Relaxed structures: P-3m1 Sm2O2Se(01-11) on F-43m GaAs(110)

3 cells of Sm2O2Se(01-11) on 4 of GaAs(110), with [1-101] along [1-1-1]; the film is strained by +3.5% and −4.1% in the plane and +0.7% along its normal. The learned potential PET-MAD placed the film on the substrate, for up to three pairs of terminations. DFT then relaxed up to 6 Å on each side of the interface, with the rest of the substrate held and the rest of the film rigid, and the same atoms of each slab alone.

The interface (48 As, 48 Ga, 36 O, 18 Se and 36 Sm atoms), relaxed in r2SCAN+rVV10:
186
Lattice="7.9899 5.6497 0 -7.9899 5.6497 0 0 0 53.76" pbc="T T F"
As -0.008 1.229 6.667
As -4.003 6.878 6.667
As -0.008 6.878 6.667
As 3.987 6.878 6.667
Ga -2.005 2.421 7.336
Ga 1.99 2.421 7.336
Ga -2.005 8.071 7.336
Ga 1.99 8.071 7.336
Ga -0.001 0.015 8.821
Ga -3.996 5.665 8.821
Ga -0.001 5.665 8.821
Ga 3.994 5.665 8.821
As -5.995 4.246 8.921
As -2 4.246 8.921
As 1.995 4.246 8.921
As 5.99 4.246 8.921
As -0.001 1.387 10.886
Ga -1.998 2.811 10.918
Ga 1.997 2.811 10.918
As -3.996 7.037 10.886
As -0.001 7.037 10.886
As 3.994 7.037 10.886
Ga -1.998 8.46 10.918
Ga 1.997 8.46 10.918
Ga 0 0 12.9
As -5.992 4.237 12.9
As -1.998 4.237 12.9
As 1.998 4.237 12.9
As 5.992 4.237 12.9
Ga -3.995 5.65 12.9
Ga 0 5.65 12.9
Ga 3.995 5.65 12.9
As 0 1.412 14.897
Ga -1.998 2.825 14.897
Ga 1.998 2.825 14.897
As -3.995 7.062 14.897
As 0 7.062 14.897
As 3.995 7.062 14.897
Ga -1.998 8.475 14.897
Ga 1.997 8.475 14.897
Ga 0 0 16.895
As -5.992 4.237 16.895
As -1.998 4.237 16.895
As 1.998 4.237 16.895
As 5.992 4.237 16.895
Ga -3.995 5.65 16.895
Ga 0 5.65 16.895
Ga 3.995 5.65 16.895
As 0 1.412 18.892
Ga -1.998 2.825 18.892
Ga 1.998 2.825 18.892
As -3.995 7.062 18.892
As 0 7.062 18.892
As 3.995 7.062 18.892
Ga -1.998 8.475 18.892
Ga 1.997 8.475 18.892
Ga 0 0 20.89
As -5.992 4.237 20.89
As -1.998 4.237 20.89
As 1.998 4.237 20.89
As 5.992 4.237 20.89
Ga -3.995 5.65 20.89
Ga 0 5.65 20.89
Ga 3.995 5.65 20.89
As 0 1.412 22.887
Ga -1.998 2.825 22.887
Ga 1.998 2.825 22.887
As -3.995 7.062 22.887
As 0 7.062 22.887
As 3.995 7.062 22.887
Ga -1.998 8.475 22.887
Ga 1.997 8.475 22.887
As 5.987 4.278 24.811
As -2.002 4.236 24.877
As 1.996 4.254 24.863
Ga -4.014 5.631 24.866
Ga -7.983 5.653 24.886
Ga 0.016 5.651 24.889
Ga 3.981 5.694 24.947
As 1.999 9.867 24.908
Ga -1.957 8.393 26.662
Ga 1.928 2.848 26.839
As -4.037 7.144 26.781
As -0.057 1.432 26.898
Ga -2.063 2.849 26.891
As 0.086 7.083 26.875
Ga 2.067 8.537 26.976
As 3.987 7.014 27.063
Ga -0.007 10.968 28.589
As -1.927 9.577 28.697
As -2.042 4.27 28.829
Ga 3.998 5.149 28.791
Ga -0.034 5.57 28.79
Ga -3.937 5.818 28.775
As 1.883 3.99 28.983
As -5.89 4.287 29.041
O -3.821 6.77 30.531
O 4.191 5.114 30.8
Se -0.196 6.853 31.118
O -3.748 3.077 31.24
Sm -2.754 8.719 31.393
Sm -2.7 4.939 31.6
Se -0.319 10.662 31.632
Sm -5.932 6.868 31.737
Sm 5.298 6.891 31.677
Se -0.298 3.065 31.762
Sm 2.066 4.945 31.856
Sm 2.142 8.769 31.889
O 3.19 3.041 32.547
O -4.847 5.111 32.663
O 3.111 6.782 32.717
O -2.197 8.686 33.702
O -2.193 5.013 33.856
O 5.756 6.832 33.898
Sm -1.131 3.095 34.582
Sm 6.857 4.952 34.551
Sm -1.128 6.87 34.584
Se 1.258 1.209 34.719
Se 1.246 4.974 34.727
Se 1.244 8.738 34.718
Sm 3.666 3.053 34.859
Sm -4.334 4.986 34.919
Sm 3.645 6.824 34.944
O -3.252 3.086 35.68
O 4.76 4.894 35.661
O -3.214 6.864 35.679
O -0.651 3.135 36.866
O -0.651 6.901 36.866
O -0.651 10.668 36.866
Sm 0.401 1.32 37.617
Sm 0.401 5.086 37.617
Sm 0.401 8.853 37.617
Se 2.833 3.092 37.798
Se -5.157 4.976 37.798
Se 2.833 6.859 37.798
Sm -2.721 2.978 37.979
Sm 5.269 4.861 37.979
Sm -2.721 6.744 37.979
O -1.672 4.931 38.731
O 6.317 6.814 38.731
O -1.673 8.698 38.731
O 0.9 1.251 39.939
O 0.9 5.018 39.939
O 0.9 8.784 39.939
Sm 1.952 3.203 40.69
Sm -6.038 5.086 40.69
Sm 1.952 6.97 40.69
Se -3.606 3.092 40.871
Se 4.384 4.975 40.871
Se -3.606 6.859 40.871
Sm -1.17 1.094 41.051
Sm -1.17 4.861 41.051
Sm -1.17 8.627 41.051
O -0.122 3.048 41.804
O -0.122 6.814 41.804
O -0.122 10.581 41.804
O 2.444 3.122 42.922
O -5.546 5.005 42.922
O 2.444 6.888 42.922
Sm 3.486 5 43.61
Sm -4.504 6.883 43.61
Sm 3.486 8.766 43.61
Se -2.057 4.976 43.79
Se 5.933 6.859 43.79
Se -2.057 8.742 43.79
Sm 0.344 3.093 44.031
Sm 0.344 6.86 44.031
Sm 0.344 10.626 44.031
O 1.405 1.221 44.707
O 1.405 4.987 44.707
O 1.404 8.754 44.707
O -3.938 3.094 45.767
O 4.052 4.977 45.767
O -3.938 6.861 45.767
Sm -2.946 4.978 46.49
Sm 5.044 6.861 46.49
Sm -2.946 8.744 46.49
Se -0.58 3.096 46.946
Sm 1.984 4.98 46.871
Sm -6.006 6.863 46.871
Se -0.58 6.862 46.946
Sm 1.984 8.746 46.871
Se -0.58 10.629 46.946
O 2.986 3.094 47.43
O -5.003 4.978 47.43
O 2.987 6.861 47.43

The strained slab of P-3m1 Sm2O2Se(01-11) alone (36 O, 18 Se and 36 Sm atoms), relaxed in r2SCAN+rVV10:
90
Lattice="7.9899 5.6497 0 -7.9899 5.6497 0 0 0 30.24" pbc="T T F"
O -3.912 3.11 6.721
O 4.077 4.993 6.721
O -3.912 6.876 6.721
Se -0.338 3.109 7.283
Sm -2.849 4.992 7.334
Se -0.338 6.876 7.283
Sm 5.141 6.876 7.334
Sm -2.849 8.759 7.334
Se -0.338 10.642 7.283
Sm 2.017 4.993 7.719
Sm -5.973 6.876 7.718
Sm 2.017 8.759 7.718
O 3.06 3.109 8.5
O -4.93 4.993 8.5
O 3.06 6.876 8.5
O -2.283 4.988 9.581
O 5.707 6.872 9.581
O -2.283 8.755 9.581
Sm -1.187 3.113 10.315
Sm 6.803 4.996 10.315
Sm -1.187 6.879 10.315
Se 1.189 1.228 10.536
Se 1.189 4.994 10.536
Se 1.189 8.761 10.536
Sm 3.608 3.093 10.73
Sm -4.382 4.976 10.73
Sm 3.608 6.859 10.73
O -3.277 3.088 11.459
O 4.713 4.971 11.459
O -3.277 6.855 11.459
O -0.711 3.158 12.65
O -0.711 6.925 12.65
O -0.711 10.691 12.65
Sm 0.341 1.344 13.401
Sm 0.341 5.11 13.401
Sm 0.341 8.877 13.401
Se 2.773 3.116 13.582
Se -5.217 4.999 13.582
Se 2.773 6.883 13.582
Sm -2.781 3.001 13.763
Sm 5.209 4.885 13.763
Sm -2.781 6.768 13.763
O -1.733 4.955 14.515
O 6.257 6.838 14.515
O -1.732 8.721 14.515
O 0.84 1.275 15.723
O 0.84 5.042 15.723
O 0.84 8.808 15.723
Sm 1.892 3.227 16.474
Sm -6.098 5.11 16.474
Sm 1.892 6.993 16.474
Se -3.666 3.116 16.655
Se 4.324 4.999 16.655
Se -3.666 6.883 16.655
Sm -1.23 1.118 16.835
Sm -1.23 4.885 16.835
Sm -1.23 8.651 16.835
O -0.182 3.072 17.588
O -0.182 6.838 17.588
O -0.182 10.605 17.588
O 2.384 3.146 18.707
O -5.606 5.029 18.707
O 2.384 6.912 18.707
Sm 3.426 5.024 19.394
Sm -4.564 6.907 19.394
Sm 3.426 8.79 19.394
Se -2.117 4.999 19.574
Se 5.873 6.883 19.574
Se -2.117 8.766 19.574
Sm 0.284 3.117 19.815
Sm 0.284 6.883 19.815
Sm 0.284 10.65 19.815
O 1.345 1.244 20.491
O 1.345 5.011 20.491
O 1.344 8.777 20.491
O -3.998 3.118 21.551
O 3.992 5.001 21.551
O -3.998 6.884 21.551
Sm -3.006 5.001 22.274
Sm 4.984 6.885 22.274
Sm -3.006 8.768 22.274
Se -0.64 3.12 22.73
Sm 1.924 5.004 22.656
Sm -6.066 6.887 22.656
Se -0.64 6.886 22.73
Sm 1.924 8.77 22.656
Se -0.64 10.653 22.73
O 2.926 3.118 23.214
O -5.063 5.001 23.214
O 2.927 6.885 23.214
